Relaxed structures: I4/mmm In(110) on R-3c Al2O3(0001)

5 cells of In(110) on 3 of Al2O3(0001), with [1-10] along [1-210]; the film is strained by +4.5% and +1.6% in the plane and −4.7% along its normal. The learned potential PET-MAD placed the film on the substrate, for up to three pairs of terminations. DFT then relaxed up to 6 Å on each side of the interface, with the rest of the substrate held and the rest of the film rigid, and the same atoms of each slab alone.

The interface (Al48In25O72), relaxed in r2SCAN+rVV10:
145
Lattice="4.7491 0 0 -2.3745 12.3384 0 0 0 40.32" pbc="T T F"
Al 0.001 2.742 6.567
Al 2.375 6.855 6.567
Al 0.001 10.968 6.567
O 3.249 0.062 6.759
O 0.804 1.268 6.76
O 3.071 2.781 6.759
O 0.875 4.175 6.759
O 3.178 5.381 6.76
O 0.697 6.894 6.759
O -1.5 8.288 6.759
O 0.804 9.494 6.76
O -1.678 11.007 6.759
Al 2.375 1.37 7.642
Al 0 5.483 7.642
Al 2.375 9.595 7.642
Al 0 0 7.905
Al 2.375 4.112 7.905
Al 0 8.225 7.905
O 1.637 0.089 8.906
O 3.853 1.371 8.907
O 1.634 2.649 8.905
O -0.737 4.202 8.906
O 1.478 5.484 8.907
O -0.74 6.762 8.905
O 1.637 8.314 8.906
O -0.896 9.596 8.907
O 1.634 10.875 8.905
Al 0 2.741 9.781
Al 2.375 6.854 9.781
Al 0 10.967 9.781
Al 2.374 1.371 10.238
Al 0 5.484 10.238
Al 2.374 9.597 10.238
O 0.727 1.482 11.083
O 3.295 2.742 11.083
O 0.727 4.001 11.083
O 3.102 5.595 11.083
O 0.92 6.855 11.083
O 3.102 8.114 11.083
O 0.727 9.708 11.083
O -1.454 10.967 11.083
O 0.727 12.227 11.083
Al 0 0 11.921
Al 2.375 4.113 11.921
Al 0 8.226 11.921
Al 0 2.742 12.404
Al 2.374 6.855 12.404
Al 0 10.967 12.404
O 1.454 0 13.242
O 4.022 1.26 13.242
O 1.647 2.853 13.242
O 3.829 4.113 13.242
O 1.647 5.372 13.242
O -0.727 6.966 13.242
O 1.454 8.226 13.242
O -0.727 9.485 13.242
O 1.647 11.079 13.242
Al 2.374 1.371 14.08
Al 0 5.484 14.08
Al 2.374 9.597 14.08
Al 0 0 14.563
Al 2.375 4.113 14.563
Al 0 8.226 14.563
O 3.102 0.111 15.401
O 0.92 1.371 15.401
O 3.102 2.631 15.401
O 0.727 4.224 15.401
O 3.295 5.484 15.401
O 0.727 6.743 15.401
O 3.102 8.337 15.401
O 0.92 9.597 15.401
O -1.647 10.856 15.401
Al 0 2.742 16.239
Al 2.374 6.855 16.239
Al 0 10.967 16.239
Al 2.374 1.371 16.721
Al 0 5.484 16.721
Al 2.374 9.597 16.721
O 4.022 1.482 17.559
O 1.454 2.742 17.559
O -0.727 4.001 17.559
O 1.647 5.595 17.559
O -0.92 6.855 17.559
O 1.647 8.114 17.559
O -0.727 9.708 17.559
O 1.454 10.967 17.559
O -0.727 12.227 17.559
Al 2.376 4.113 18.39
Al 0.001 8.234 18.4
Al 2.375 12.331 18.39
Al 0.001 2.733 18.881
Al 2.379 6.87 18.876
Al 0.001 10.964 18.887
O 3.275 0.019 19.724
O 0.748 1.276 19.739
O 0.908 4.125 19.736
O 3.117 5.382 19.738
O 0.73 6.944 19.715
O -1.462 8.223 19.734
O 0.749 9.494 19.716
O -1.651 11.064 19.721
O 3.114 2.843 19.755
Al 0.014 5.506 20.643
Al 2.372 1.352 20.726
Al 2.373 9.6 20.743
Al 2.384 4.128 20.987
Al 0.003 8.245 20.989
Al 2.375 12.315 20.964
O 1.561 0.079 21.9
O 3.891 1.302 21.889
O 1.679 2.719 21.886
O -0.765 4.212 21.911
O 1.52 5.466 21.904
O -0.69 6.783 21.892
O 1.571 8.323 21.85
O -0.872 9.543 21.862
O 1.647 10.947 21.878
Al 0.012 2.711 22.322
Al 2.391 6.927 22.378
Al -0.01 10.941 22.377
In 0.043 5.433 23.857
In 0.02 0.274 24.319
In 2.26 2.738 24.581
In 2.376 7.168 25.167
In 0.053 10.659 25.168
In -0.058 2.834 26.708
In -0.012 7.799 26.947
In 2.427 10.115 26.954
In 2.422 4.981 27.134
In 2.331 0.559 27.179
In 0.027 0.32 29.252
In 2.401 2.788 29.252
In 0.027 5.256 29.252
In 2.401 7.723 29.252
In 0.027 10.191 29.252
In 2.402 0.315 31.477
In 0.028 2.783 31.477
In 2.402 5.25 31.477
In 0.028 7.718 31.477
In 2.402 10.186 31.477
In 0.028 0.319 33.703
In 2.402 2.787 33.703
In 0.028 5.254 33.703
In 2.402 7.722 33.703
In 0.028 10.19 33.703

The strained slab of I4/mmm In(110) alone (In25), relaxed in r2SCAN+rVV10:
25
Lattice="4.7491 0 0 -2.3745 12.3384 0 0 0 22.4" pbc="T T F"
In 0.13 0.392 6.742
In 2.492 7.8 6.738
In 2.483 2.861 6.761
In 0.091 5.321 6.756
In 0.157 10.222 6.752
In 2.504 0.366 8.976
In 0.116 2.844 9.001
In 2.482 5.326 8.987
In 0.119 7.776 8.995
In 2.521 10.256 8.991
In 0.119 0.398 11.212
In 2.494 2.865 11.212
In 0.119 5.333 11.212
In 2.494 7.801 11.212
In 0.119 10.268 11.212
In 2.495 0.392 13.437
In 0.12 2.86 13.437
In 2.495 5.328 13.437
In 0.12 7.795 13.437
In 2.495 10.263 13.437
In 0.12 0.396 15.662
In 2.495 2.864 15.662
In 0.12 5.332 15.662
In 2.495 7.799 15.662
In 0.12 10.267 15.662
